Relaxed surfaces of CrTiN2 (R-3m)

Miller indices refer to the conventional cell with roughly a = 3.0 Å, c = 14.6 Å. A slab's termination, or an adsorbate's site, needn't be the most stable one. Unless it was free, the lattice is the bulk crystal's, which may come from another functional.

A (10-14) slab (5 Cr, 10 N and 5 Ti atoms, net moment 11.6 μB), relaxed in RPBE:
20
Lattice="3.0267 0 0 0 5.8822 0 0 0 23.1687" pbc="T T F"
N 0 2.845 7.319
N 0 5.798 7.33
Cr 1.513 4.316 7.421
Ti 1.513 1.373 7.489
N 1.513 4.45 9.444
N 1.513 1.442 9.478
Ti 0 2.977 9.454
Cr 0 5.83 9.497
N 0 0.111 11.567
Cr 1.513 1.557 11.584
N 0 3.003 11.602
Ti 1.513 4.498 11.584
Ti 0 0.138 13.715
N 1.513 1.673 13.691
Cr 0 3.167 13.672
N 1.513 4.547 13.724
Ti 1.513 1.741 15.679
Cr 1.513 4.681 15.748
N 0 0.27 15.849
N 0 3.199 15.839

A (10-14) slab with H added as an adsorbate (10 Cr, 1 H, 20 N and 10 Ti atoms, net moment 22.9 μB), relaxed in RPBE with the first 24 atoms held:
41
Lattice="-6.0533 0 0 -3.0267 -5.8822 0 0 0 23.1687" pbc="T T F"
N -6.053 -3.037 6.069
N -3.027 -3.037 6.069
N -6.053 -0.084 6.08
N -3.027 -0.084 6.08
Ti -7.567 -4.509 6.239
Ti -4.54 -4.509 6.239
Cr -4.54 -1.566 6.171
Cr -1.513 -1.566 6.171
N -7.567 -4.44 8.228
N -4.54 -4.44 8.228
Ti -6.053 -2.905 8.204
Ti -3.027 -2.905 8.204
N -4.54 -1.432 8.194
N -1.513 -1.432 8.194
Cr -6.053 -0.052 8.247
Cr -3.027 -0.052 8.247
N -6.053 -5.771 10.317
N -3.027 -5.771 10.317
Cr -7.567 -4.325 10.334
Cr -4.54 -4.325 10.334
Ti -4.54 -1.384 10.334
Ti -1.513 -1.384 10.334
N -6.053 -2.879 10.352
N -3.027 -2.879 10.352
N -4.54 -4.213 12.449
Cr -6.059 -2.717 12.438
Cr -3.021 -2.717 12.438
N -1.513 -1.323 12.44
Ti -6.037 -5.767 12.476
Ti -3.043 -5.767 12.476
N -7.567 -4.22 12.45
N -4.54 -1.343 12.482
Ti -4.54 -4.155 14.443
Ti -7.567 -4.131 14.435
Cr -4.54 -1.201 14.482
N -6.066 -5.606 14.583
N -3.014 -5.606 14.583
N -6.043 -2.69 14.565
N -3.037 -2.69 14.565
Cr -1.513 -1.221 14.714
H -1.513 -1.232 16.338

A (10-14) slab with OH added as an adsorbate (10 Cr, 1 H, 20 N, 1 O and 10 Ti atoms, net moment 23.7 μB), relaxed in RPBE with the first 24 atoms held:
42
Lattice="-6.0533 0 0 -3.0267 -5.8822 0 0 0 23.1687" pbc="T T F"
N -6.053 -3.037 6.069
N -3.027 -3.037 6.069
N -6.053 -0.084 6.08
N -3.027 -0.084 6.08
Ti -7.567 -4.509 6.239
Ti -4.54 -4.509 6.239
Cr -4.54 -1.566 6.171
Cr -1.513 -1.566 6.171
N -7.567 -4.44 8.228
N -4.54 -4.44 8.228
Ti -6.053 -2.905 8.204
Ti -3.027 -2.905 8.204
N -4.54 -1.432 8.194
N -1.513 -1.432 8.194
Cr -6.053 -0.052 8.247
Cr -3.027 -0.052 8.247
N -6.053 -5.771 10.317
N -3.027 -5.771 10.317
Cr -7.567 -4.325 10.334
Cr -4.54 -4.325 10.334
Ti -4.54 -1.384 10.334
Ti -1.513 -1.384 10.334
N -6.053 -2.879 10.352
N -3.027 -2.879 10.352
N -7.566 -4.216 12.435
N -4.54 -4.224 12.421
Cr -6.041 -2.758 12.436
Cr -3.037 -2.755 12.436
Ti -6.018 -5.704 12.481
Ti -3.065 -5.701 12.486
N -4.541 -1.334 12.484
N -1.512 -1.336 12.471
Ti -7.56 -4.158 14.423
Cr -4.54 -1.251 14.499
Cr -1.515 -1.209 14.478
N -6.061 -5.648 14.563
N -3.023 -5.643 14.589
N -6.049 -2.709 14.566
N -3.023 -2.702 14.551
Ti -4.532 -4.161 14.906
O -4.556 -4.143 16.762
H -3.974 -4.67 17.329

A (10-14) slab (10 Cr, 20 N and 10 Ti atoms, net moment 23.3 μB), relaxed in RPBE with the first 24 atoms held:
40
Lattice="-6.0533 0 0 -3.0267 -5.8822 0 0 0 23.1687" pbc="T T F"
N -6.053 -3.037 6.069
N -3.027 -3.037 6.069
N -6.053 -0.084 6.08
N -3.027 -0.084 6.08
Ti -7.567 -4.509 6.239
Ti -4.54 -4.509 6.239
Cr -4.54 -1.566 6.171
Cr -1.513 -1.566 6.171
N -7.567 -4.44 8.228
N -4.54 -4.44 8.228
Ti -6.053 -2.905 8.204
Ti -3.027 -2.905 8.204
N -4.54 -1.432 8.194
N -1.513 -1.432 8.194
Cr -6.053 -0.052 8.247
Cr -3.027 -0.052 8.247
N -6.053 -5.771 10.317
N -3.027 -5.771 10.317
Cr -7.567 -4.325 10.334
Cr -4.54 -4.325 10.334
Ti -4.54 -1.384 10.334
Ti -1.513 -1.384 10.334
N -6.053 -2.879 10.352
N -3.027 -2.879 10.352
N -7.567 -4.209 12.441
N -4.54 -4.209 12.441
Cr -6.054 -2.718 12.425
Cr -3.027 -2.717 12.425
Ti -6.053 -5.745 12.469
Ti -3.027 -5.746 12.469
N -4.54 -1.335 12.474
N -1.514 -1.335 12.473
Ti -7.567 -4.14 14.432
Ti -4.54 -4.143 14.432
Cr -4.54 -1.2 14.498
Cr -1.514 -1.199 14.498
N -6.054 -5.614 14.602
N -3.027 -5.614 14.601
N -6.054 -2.685 14.59
N -3.027 -2.684 14.59
